Relaxed surfaces of Mg4Co7P6 (Im-3m)

Miller indices refer to the conventional cell with roughly a = 7.4 Å. A slab's termination, or an adsorbate's site, needn't be the most stable one. Unless it was free, the lattice is the bulk crystal's, which may come from another functional.

A (111) slab (56 Co, 32 Mg and 48 P atoms), relaxed in RPBE:
136
Lattice="10.6677 0 0 0 18.477 0 0 0 23.0301" pbc="T T F"
Co 0 0.008 7.653
Mg 5.334 3.062 7.835
Mg 0 12.332 7.823
P 1.846 5.09 7.979
P 8.822 5.09 7.979
P 0 8.275 7.968
P 3.489 14.336 7.963
P 7.179 14.336 7.963
P 5.334 17.545 7.974
Mg 0 3.184 8.225
Mg 2.593 7.65 8.212
Mg 8.075 7.65 8.212
Mg 5.334 12.396 8.181
Mg 2.754 16.892 8.191
Mg 7.914 16.892 8.191
Co 3.999 0.776 8.345
Co 6.669 0.776 8.345
Co 2.668 3.07 8.348
Co 7.999 3.07 8.348
Co 1.288 10.023 8.349
Co 9.38 10.023 8.349
Co 2.628 12.357 8.345
Co 8.04 12.357 8.345
Co 1.328 14.638 8.332
Co 9.34 14.638 8.332
Co 3.99 5.325 8.362
Co 6.678 5.325 8.362
P 5.334 7.105 8.433
P 3.501 10.298 8.419
P 7.167 10.298 8.419
P 1.759 1.015 8.473
P 8.908 1.015 8.473
P 0 16.456 8.462
Co 0 6.154 9.402
Co 5.334 15.403 9.373
P 3.637 2.104 10.109
P 7.031 2.104 10.109
P 5.334 5.033 10.112
Mg 5.334 9.232 10.084
P 1.694 11.337 10.092
P 8.974 11.337 10.092
P 0 14.278 10.091
Mg 0 0.006 10.332
Co 2.666 0.01 10.418
Co 8.002 0.01 10.418
Co 1.341 2.308 10.435
Co 9.327 2.308 10.435
Co 4.003 6.914 10.417
Co 6.665 6.914 10.417
Co 2.662 9.246 10.409
Co 8.006 9.246 10.409
Co 3.988 11.546 10.394
Co 6.68 11.546 10.394
Co 1.323 16.169 10.413
Co 9.345 16.169 10.413
Mg 2.635 4.631 10.477
Mg 8.033 4.631 10.477
Mg 0 9.197 10.464
Mg 2.688 13.877 10.456
Mg 7.98 13.877 10.456
Mg 5.334 18.458 10.467
P 0 4.21 10.817
P 1.69 7.133 10.805
P 8.978 7.133 10.805
P 5.334 13.427 10.763
P 3.629 16.384 10.774
P 7.038 16.384 10.774
Co 5.334 3.065 11.518
Co 0 12.333 11.512
P 3.644 8.265 12.225
P 7.024 8.265 12.225
P 5.334 11.187 12.213
P 0 1.97 12.267
P 1.704 17.491 12.256
P 8.963 17.491 12.256
Mg 2.646 1.52 12.574
Mg 8.022 1.52 12.574
Co 1.346 3.851 12.636
Co 9.322 3.851 12.636
Co 2.672 6.152 12.621
Mg 5.334 6.201 12.566
Co 7.996 6.152 12.621
Co 1.331 8.484 12.614
Co 9.336 8.484 12.614
Mg 2.699 10.766 12.554
Mg 7.968 10.766 12.554
Co 3.993 13.089 12.595
Co 6.674 13.089 12.595
Mg 0 15.416 12.563
Co 2.668 15.388 12.612
Co 8 15.388 12.612
Co 4.011 17.706 12.617
Co 6.657 17.706 12.617
Mg 5.334 15.391 12.698
P 5.334 1.119 12.939
P 3.64 4.06 12.938
P 7.028 4.06 12.938
Mg 0 6.165 12.947
P 0 10.364 12.918
P 1.697 13.294 12.921
P 8.971 13.294 12.921
Co 5.334 9.244 13.628
Co 0 18.472 13.657
P 1.833 5.1 14.611
P 8.834 5.1 14.611
P 0 8.292 14.597
P 3.575 14.382 14.558
P 7.093 14.382 14.558
P 5.334 17.418 14.568
Co 4.006 0.759 14.698
Co 6.662 0.759 14.698
Co 2.706 3.04 14.685
Co 7.962 3.04 14.685
Co 4.046 5.374 14.681
Co 6.621 5.374 14.681
Co 1.344 10.073 14.668
Co 9.324 10.073 14.668
Co 2.665 12.328 14.683
Co 8.002 12.328 14.683
Co 1.335 14.621 14.685
Co 9.333 14.621 14.685
Mg 0 3.002 14.849
Mg 2.741 7.747 14.818
Mg 7.927 7.747 14.818
Mg 5.334 12.213 14.805
Mg 2.58 16.982 14.839
Mg 8.088 16.982 14.839
P 1.845 1.062 15.068
P 8.822 1.062 15.068
P 5.334 7.123 15.062
P 3.488 10.308 15.051
P 7.179 10.308 15.051
P 0 16.329 15.056
Mg 5.334 3.065 15.207
Mg 0 12.335 15.195
Co 5.334 15.389 15.377

A (111) slab with O added as an adsorbate (56 Co, 32 Mg, 1 O and 48 P atoms), relaxed in RPBE with the first 75 atoms held:
137
Lattice="10.6677 0 0 0 18.477 0 0 0 23.0301" pbc="T T F"
Co 0 0.008 6.403
Mg 5.334 3.062 6.585
Mg 0 12.332 6.573
P 1.846 5.09 6.729
P 8.822 5.09 6.729
P 0 8.275 6.718
P 3.489 14.336 6.713
P 7.179 14.336 6.713
P 5.334 17.545 6.724
Mg 5.334 12.396 6.931
Mg 2.754 16.892 6.941
Mg 7.914 16.892 6.941
Mg 0 3.184 6.975
Mg 2.593 7.65 6.962
Mg 8.075 7.65 6.962
Co 3.999 0.776 7.095
Co 6.669 0.776 7.095
Co 2.668 3.07 7.098
Co 7.999 3.07 7.098
Co 3.99 5.325 7.112
Co 6.678 5.325 7.112
Co 1.288 10.023 7.099
Co 9.38 10.023 7.099
Co 2.628 12.357 7.095
Co 8.04 12.357 7.095
Co 1.328 14.638 7.082
Co 9.34 14.638 7.082
P 1.759 1.015 7.223
P 8.908 1.015 7.223
P 5.334 7.105 7.183
P 3.501 10.298 7.169
P 7.167 10.298 7.169
P 0 16.456 7.212
Co 5.334 15.403 8.123
Co 0 6.154 8.152
Mg 5.334 9.232 8.834
P 1.694 11.337 8.842
P 8.974 11.337 8.842
P 0 14.278 8.841
P 3.637 2.104 8.859
P 7.031 2.104 8.859
P 5.334 5.033 8.862
Mg 0 0.006 9.082
Co 3.988 11.546 9.144
Co 6.68 11.546 9.144
Co 2.666 0.01 9.168
Co 8.002 0.01 9.168
Co 1.341 2.308 9.185
Co 9.327 2.308 9.185
Mg 2.635 4.631 9.227
Mg 8.033 4.631 9.227
Co 4.003 6.914 9.167
Co 6.665 6.914 9.167
Mg 0 9.197 9.214
Co 2.662 9.246 9.159
Co 8.006 9.246 9.159
Mg 2.688 13.877 9.206
Mg 7.98 13.877 9.206
Co 1.323 16.169 9.163
Co 9.345 16.169 9.163
Mg 5.334 18.458 9.217
P 5.334 13.427 9.513
P 3.629 16.384 9.524
P 7.038 16.384 9.524
P 0 4.21 9.567
P 1.69 7.133 9.555
P 8.978 7.133 9.555
Co 5.334 3.065 10.268
Co 0 12.333 10.262
P 0 1.97 11.017
P 3.644 8.265 10.975
P 7.024 8.265 10.975
P 5.334 11.187 10.963
P 1.704 17.491 11.006
P 8.963 17.491 11.006
Mg 2.658 1.531 11.318
Mg 8.01 1.531 11.318
Mg 2.703 10.764 11.302
Mg 7.965 10.764 11.302
Co 3.993 13.09 11.343
Co 6.675 13.09 11.343
Mg 0 15.418 11.313
Co 1.345 3.852 11.383
Co 9.323 3.852 11.383
Co 2.691 6.15 11.378
Co 7.976 6.15 11.378
Mg 5.334 6.226 11.355
Co 1.332 8.483 11.364
Co 9.335 8.483 11.364
Co 2.666 15.385 11.36
Mg 5.334 15.389 11.447
Co 8.002 15.385 11.36
Co 4.01 17.698 11.36
Co 6.658 17.698 11.36
P 5.334 1.11 11.692
P 3.643 4.078 11.701
P 7.025 4.078 11.701
Mg 0 6.165 11.68
P 0 10.364 11.667
P 1.694 13.292 11.669
P 8.974 13.292 11.669
Co 5.334 9.233 12.335
Co 0 18.469 12.411
P 1.855 5.117 13.339
P 8.813 5.117 13.339
P 0 8.293 13.349
P 3.575 14.378 13.303
P 7.093 14.378 13.303
P 5.334 17.413 13.32
Co 3.989 0.729 13.44
Co 6.679 0.729 13.44
Co 2.685 3.044 13.434
Co 7.983 3.044 13.434
Co 1.341 10.075 13.417
Co 9.327 10.075 13.417
Co 2.661 12.329 13.43
Co 8.006 12.329 13.43
Co 1.334 14.619 13.434
Co 9.334 14.619 13.434
Co 4.078 5.361 13.507
Co 6.59 5.361 13.507
Mg 0 2.994 13.588
Mg 2.741 7.742 13.587
Mg 7.927 7.742 13.587
Mg 5.334 12.204 13.551
Mg 2.579 16.967 13.589
Mg 8.089 16.967 13.589
P 1.845 1.053 13.801
P 8.822 1.053 13.801
P 5.334 7.312 13.809
P 3.483 10.31 13.797
P 7.185 10.31 13.797
P 0 16.328 13.805
Mg 0 12.335 13.947
Co 5.334 15.382 14.125
Mg 5.334 2.849 14.152
O 5.334 4.697 14.716

A (111) slab with O added as an adsorbate (56 Co, 32 Mg, 1 O and 48 P atoms), relaxed in RPBE with the first 75 atoms held:
137
Lattice="10.6677 0 0 0 18.477 0 0 0 23.0301" pbc="T T F"
Co 0 0.008 6.403
Mg 5.334 3.062 6.585
Mg 0 12.332 6.573
P 1.846 5.09 6.729
P 8.822 5.09 6.729
P 0 8.275 6.718
P 3.489 14.336 6.713
P 7.179 14.336 6.713
P 5.334 17.545 6.724
Mg 5.334 12.396 6.931
Mg 2.754 16.892 6.941
Mg 7.914 16.892 6.941
Mg 0 3.184 6.975
Mg 2.593 7.65 6.962
Mg 8.075 7.65 6.962
Co 3.999 0.776 7.095
Co 6.669 0.776 7.095
Co 2.668 3.07 7.098
Co 7.999 3.07 7.098
Co 3.99 5.325 7.112
Co 6.678 5.325 7.112
Co 1.288 10.023 7.099
Co 9.38 10.023 7.099
Co 2.628 12.357 7.095
Co 8.04 12.357 7.095
Co 1.328 14.638 7.082
Co 9.34 14.638 7.082
P 1.759 1.015 7.223
P 8.908 1.015 7.223
P 5.334 7.105 7.183
P 3.501 10.298 7.169
P 7.167 10.298 7.169
P 0 16.456 7.212
Co 5.334 15.403 8.123
Co 0 6.154 8.152
Mg 5.334 9.232 8.834
P 1.694 11.337 8.842
P 8.974 11.337 8.842
P 0 14.278 8.841
P 3.637 2.104 8.859
P 7.031 2.104 8.859
P 5.334 5.033 8.862
Mg 0 0.006 9.082
Co 3.988 11.546 9.144
Co 6.68 11.546 9.144
Co 2.666 0.01 9.168
Co 8.002 0.01 9.168
Co 1.341 2.308 9.185
Co 9.327 2.308 9.185
Mg 2.635 4.631 9.227
Mg 8.033 4.631 9.227
Co 4.003 6.914 9.167
Co 6.665 6.914 9.167
Mg 0 9.197 9.214
Co 2.662 9.246 9.159
Co 8.006 9.246 9.159
Mg 2.688 13.877 9.206
Mg 7.98 13.877 9.206
Co 1.323 16.169 9.163
Co 9.345 16.169 9.163
Mg 5.334 18.458 9.217
P 5.334 13.427 9.513
P 3.629 16.384 9.524
P 7.038 16.384 9.524
P 0 4.21 9.567
P 1.69 7.133 9.555
P 8.978 7.133 9.555
Co 5.334 3.065 10.268
Co 0 12.333 10.262
P 0 1.97 11.017
P 3.644 8.265 10.975
P 7.024 8.265 10.975
P 5.334 11.187 10.963
P 1.704 17.491 11.006
P 8.963 17.491 11.006
Mg 2.647 1.495 11.295
Mg 8.025 1.523 11.318
Mg 5.322 6.217 11.311
Mg 2.7 10.763 11.306
Mg 7.97 10.768 11.301
Co 3.992 13.088 11.345
Co 6.676 13.087 11.346
Mg 0.001 15.42 11.314
Co 1.349 3.843 11.408
Co 9.336 3.855 11.397
Co 2.64 6.156 11.413
Co 7.972 6.154 11.354
Co 1.328 8.476 11.366
Co 9.332 8.489 11.359
Co 2.669 15.387 11.363
Mg 5.337 15.385 11.447
Co 8.002 15.386 11.363
Co 4.019 17.696 11.367
Co 6.664 17.7 11.37
P 3.687 4.037 11.645
P 5.344 1.112 11.696
P 7.022 4.061 11.677
Mg 10.65 6.164 11.651
P 0 10.361 11.666
P 1.695 13.293 11.668
P 8.973 13.293 11.67
Co 5.327 9.244 12.383
Co 0.01 18.473 12.398
P 1.926 4.937 13.342
P 8.767 5.127 13.314
P 0.002 8.283 13.339
P 3.577 14.381 13.308
P 7.101 14.382 13.307
P 5.362 17.403 13.314
Co 2.812 2.961 13.354
Co 7.959 3.046 13.425
Co 4.045 5.373 13.43
Co 6.583 5.374 13.416
Co 1.338 10.074 13.418
Co 9.322 10.067 13.416
Co 2.662 12.331 13.432
Co 8.003 12.326 13.432
Co 1.337 14.618 13.433
Co 9.337 14.62 13.435
Co 4.026 0.727 13.451
Co 6.685 0.758 13.453
Mg 7.935 7.744 13.569
Mg 2.768 7.779 13.567
Mg 5.334 12.215 13.555
Mg 2.589 16.971 13.594
Mg 8.112 16.993 13.591
P 1.837 1.048 13.775
P 8.861 1.092 13.797
Mg 0.006 3.175 13.807
P 5.336 7.131 13.814
P 3.483 10.318 13.808
P 7.178 10.307 13.795
P 0.007 16.326 13.809
Mg 10.666 12.334 13.94
Mg 5.365 3.051 13.99
Co 5.341 15.38 14.13
O 0.839 5.008 14.486

A (111) slab with CO added as an adsorbate (1 C, 56 Co, 32 Mg, 1 O and 48 P atoms), relaxed in RPBE with the first 75 atoms held:
138
Lattice="10.6677 0 0 0 18.477 0 0 0 23.0301" pbc="T T F"
Co 0 0.008 6.403
Mg 5.334 3.062 6.585
Mg 0 12.332 6.573
P 1.846 5.09 6.729
P 8.822 5.09 6.729
P 0 8.275 6.718
P 3.489 14.336 6.713
P 7.179 14.336 6.713
P 5.334 17.545 6.724
Mg 5.334 12.396 6.931
Mg 2.754 16.892 6.941
Mg 7.914 16.892 6.941
Mg 0 3.184 6.975
Mg 2.593 7.65 6.962
Mg 8.075 7.65 6.962
Co 3.999 0.776 7.095
Co 6.669 0.776 7.095
Co 2.668 3.07 7.098
Co 7.999 3.07 7.098
Co 3.99 5.325 7.112
Co 6.678 5.325 7.112
Co 1.288 10.023 7.099
Co 9.38 10.023 7.099
Co 2.628 12.357 7.095
Co 8.04 12.357 7.095
Co 1.328 14.638 7.082
Co 9.34 14.638 7.082
P 1.759 1.015 7.223
P 8.908 1.015 7.223
P 5.334 7.105 7.183
P 3.501 10.298 7.169
P 7.167 10.298 7.169
P 0 16.456 7.212
Co 5.334 15.403 8.123
Co 0 6.154 8.152
Mg 5.334 9.232 8.834
P 1.694 11.337 8.842
P 8.974 11.337 8.842
P 0 14.278 8.841
P 3.637 2.104 8.859
P 7.031 2.104 8.859
P 5.334 5.033 8.862
Mg 0 0.006 9.082
Co 3.988 11.546 9.144
Co 6.68 11.546 9.144
Co 2.666 0.01 9.168
Co 8.002 0.01 9.168
Co 1.341 2.308 9.185
Co 9.327 2.308 9.185
Mg 2.635 4.631 9.227
Mg 8.033 4.631 9.227
Co 4.003 6.914 9.167
Co 6.665 6.914 9.167
Mg 0 9.197 9.214
Co 2.662 9.246 9.159
Co 8.006 9.246 9.159
Mg 2.688 13.877 9.206
Mg 7.98 13.877 9.206
Co 1.323 16.169 9.163
Co 9.345 16.169 9.163
Mg 5.334 18.458 9.217
P 5.334 13.427 9.513
P 3.629 16.384 9.524
P 7.038 16.384 9.524
P 0 4.21 9.567
P 1.69 7.133 9.555
P 8.978 7.133 9.555
Co 5.334 3.065 10.268
Co 0 12.333 10.262
P 0 1.97 11.017
P 3.644 8.265 10.975
P 7.024 8.265 10.975
P 5.334 11.187 10.963
P 1.704 17.491 11.006
P 8.963 17.491 11.006
Mg 2.641 1.519 11.321
Mg 8.027 1.519 11.321
Mg 5.334 6.201 11.315
Mg 2.7 10.764 11.299
Mg 7.967 10.764 11.299
Co 3.993 13.086 11.341
Co 6.674 13.086 11.341
Mg 0 15.424 11.307
Co 1.345 3.853 11.387
Co 9.323 3.853 11.387
Co 2.673 6.151 11.372
Co 7.995 6.151 11.372
Co 1.33 8.484 11.365
Co 9.338 8.484 11.365
Co 2.668 15.391 11.358
Co 8 15.391 11.358
Co 4.007 17.707 11.363
Co 6.661 17.707 11.363
Mg 5.334 15.391 11.479
P 5.334 1.115 11.68
P 3.642 4.055 11.691
P 7.026 4.055 11.691
Mg 0 6.166 11.696
P 0 10.371 11.674
P 1.697 13.297 11.665
P 8.97 13.297 11.665
Co 5.334 9.247 12.373
Co 0 18.469 12.394
P 0 8.297 13.345
P 3.582 14.391 13.316
P 7.085 14.391 13.316
P 5.334 17.41 13.324
Co 4.009 0.76 13.433
Co 6.659 0.76 13.433
Co 2.708 3.033 13.434
Co 7.959 3.033 13.434
P 1.832 5.094 13.359
P 8.836 5.094 13.359
Co 4.046 5.372 13.432
Co 6.622 5.372 13.432
Co 1.348 10.079 13.418
Co 9.32 10.079 13.418
Co 2.662 12.332 13.419
Co 8.006 12.332 13.419
Co 1.329 14.62 13.421
Co 9.339 14.62 13.421
Mg 0 2.982 13.6
Mg 2.746 7.754 13.568
Mg 7.922 7.754 13.568
Mg 5.334 12.273 13.602
Mg 2.621 16.954 13.637
Mg 8.046 16.954 13.637
P 1.849 1.043 13.809
P 8.818 1.043 13.809
P 5.334 7.122 13.811
P 3.501 10.321 13.789
P 7.166 10.321 13.789
P 0 16.34 13.789
Mg 5.334 3.062 13.965
Mg 0 12.337 13.954
Co 5.334 15.394 14.274
C 5.334 15.423 16.067
O 5.334 15.444 17.232

A (111) slab with CO added as an adsorbate (1 C, 56 Co, 32 Mg, 1 O and 48 P atoms), relaxed in RPBE with the first 75 atoms held:
138
Lattice="10.6677 0 0 0 18.477 0 0 0 23.0301" pbc="T T F"
Co 0 0.008 6.403
Mg 5.334 3.062 6.585
Mg 0 12.332 6.573
P 1.846 5.09 6.729
P 8.822 5.09 6.729
P 0 8.275 6.718
P 3.489 14.336 6.713
P 7.179 14.336 6.713
P 5.334 17.545 6.724
Mg 5.334 12.396 6.931
Mg 2.754 16.892 6.941
Mg 7.914 16.892 6.941
Mg 0 3.184 6.975
Mg 2.593 7.65 6.962
Mg 8.075 7.65 6.962
Co 3.999 0.776 7.095
Co 6.669 0.776 7.095
Co 2.668 3.07 7.098
Co 7.999 3.07 7.098
Co 3.99 5.325 7.112
Co 6.678 5.325 7.112
Co 1.288 10.023 7.099
Co 9.38 10.023 7.099
Co 2.628 12.357 7.095
Co 8.04 12.357 7.095
Co 1.328 14.638 7.082
Co 9.34 14.638 7.082
P 1.759 1.015 7.223
P 8.908 1.015 7.223
P 5.334 7.105 7.183
P 3.501 10.298 7.169
P 7.167 10.298 7.169
P 0 16.456 7.212
Co 5.334 15.403 8.123
Co 0 6.154 8.152
Mg 5.334 9.232 8.834
P 1.694 11.337 8.842
P 8.974 11.337 8.842
P 0 14.278 8.841
P 3.637 2.104 8.859
P 7.031 2.104 8.859
P 5.334 5.033 8.862
Mg 0 0.006 9.082
Co 3.988 11.546 9.144
Co 6.68 11.546 9.144
Co 2.666 0.01 9.168
Co 8.002 0.01 9.168
Co 1.341 2.308 9.185
Co 9.327 2.308 9.185
Mg 2.635 4.631 9.227
Mg 8.033 4.631 9.227
Co 4.003 6.914 9.167
Co 6.665 6.914 9.167
Mg 0 9.197 9.214
Co 2.662 9.246 9.159
Co 8.006 9.246 9.159
Mg 2.688 13.877 9.206
Mg 7.98 13.877 9.206
Co 1.323 16.169 9.163
Co 9.345 16.169 9.163
Mg 5.334 18.458 9.217
P 5.334 13.427 9.513
P 3.629 16.384 9.524
P 7.038 16.384 9.524
P 0 4.21 9.567
P 1.69 7.133 9.555
P 8.978 7.133 9.555
Co 5.334 3.065 10.268
Co 0 12.333 10.262
P 0 1.97 11.017
P 3.644 8.265 10.975
P 7.024 8.265 10.975
P 5.334 11.187 10.963
P 1.704 17.491 11.006
P 8.963 17.491 11.006
Mg 2.647 1.52 11.32
Mg 8.025 1.522 11.324
Mg 5.334 6.202 11.316
Mg 2.682 10.781 11.312
Mg 7.975 10.771 11.293
Co 6.663 13.091 11.342
Mg 0.008 15.39 11.319
Co 1.346 3.85 11.387
Co 9.322 3.851 11.387
Co 2.672 6.15 11.371
Co 7.995 6.151 11.372
Co 1.334 8.481 11.36
Co 9.334 8.479 11.361
Co 3.995 13.083 11.362
Co 2.663 15.392 11.378
Mg 5.365 15.41 11.411
Co 8.005 15.391 11.359
Co 4.007 17.7 11.368
Co 6.659 17.715 11.365
P 5.336 1.124 11.683
P 3.642 4.059 11.687
P 7.027 4.059 11.688
Mg 0.001 6.166 11.696
P 0 10.348 11.664
P 1.733 13.315 11.672
P 8.96 13.301 11.662
Co 5.326 9.258 12.381
Co 0.012 18.455 12.41
P 3.691 14.444 13.211
P 7.108 14.375 13.314
P 5.34 17.437 13.314
Co 4.009 0.767 13.441
Co 6.666 0.767 13.446
Co 2.707 3.041 13.433
Co 7.966 3.044 13.436
P 1.833 5.1 13.361
P 8.836 5.103 13.361
Co 4.046 5.373 13.432
Co 6.621 5.374 13.432
P -0.001 8.289 13.357
Co 1.345 10.058 13.426
Co 9.309 10.051 13.411
Co 7.987 12.321 13.421
Co 9.327 14.634 13.442
Mg 0.002 3.006 13.603
Mg 2.741 7.744 13.572
Mg 7.925 7.737 13.571
Mg 5.337 12.209 13.571
Co 2.649 12.416 13.595
Co 1.409 14.565 13.597
Mg 2.59 16.995 13.605
Mg 8.093 16.99 13.588
P 1.846 1.063 13.813
P 8.825 1.065 13.822
P 5.332 7.121 13.816
P 3.468 10.323 13.789
P 7.166 10.3 13.775
Mg 10.594 12.295 13.837
P 0.016 16.305 13.785
Mg 5.335 3.067 13.959
Co 5.386 15.424 14.133
C 1.832 13.353 15.032
O 1.819 13.367 16.225
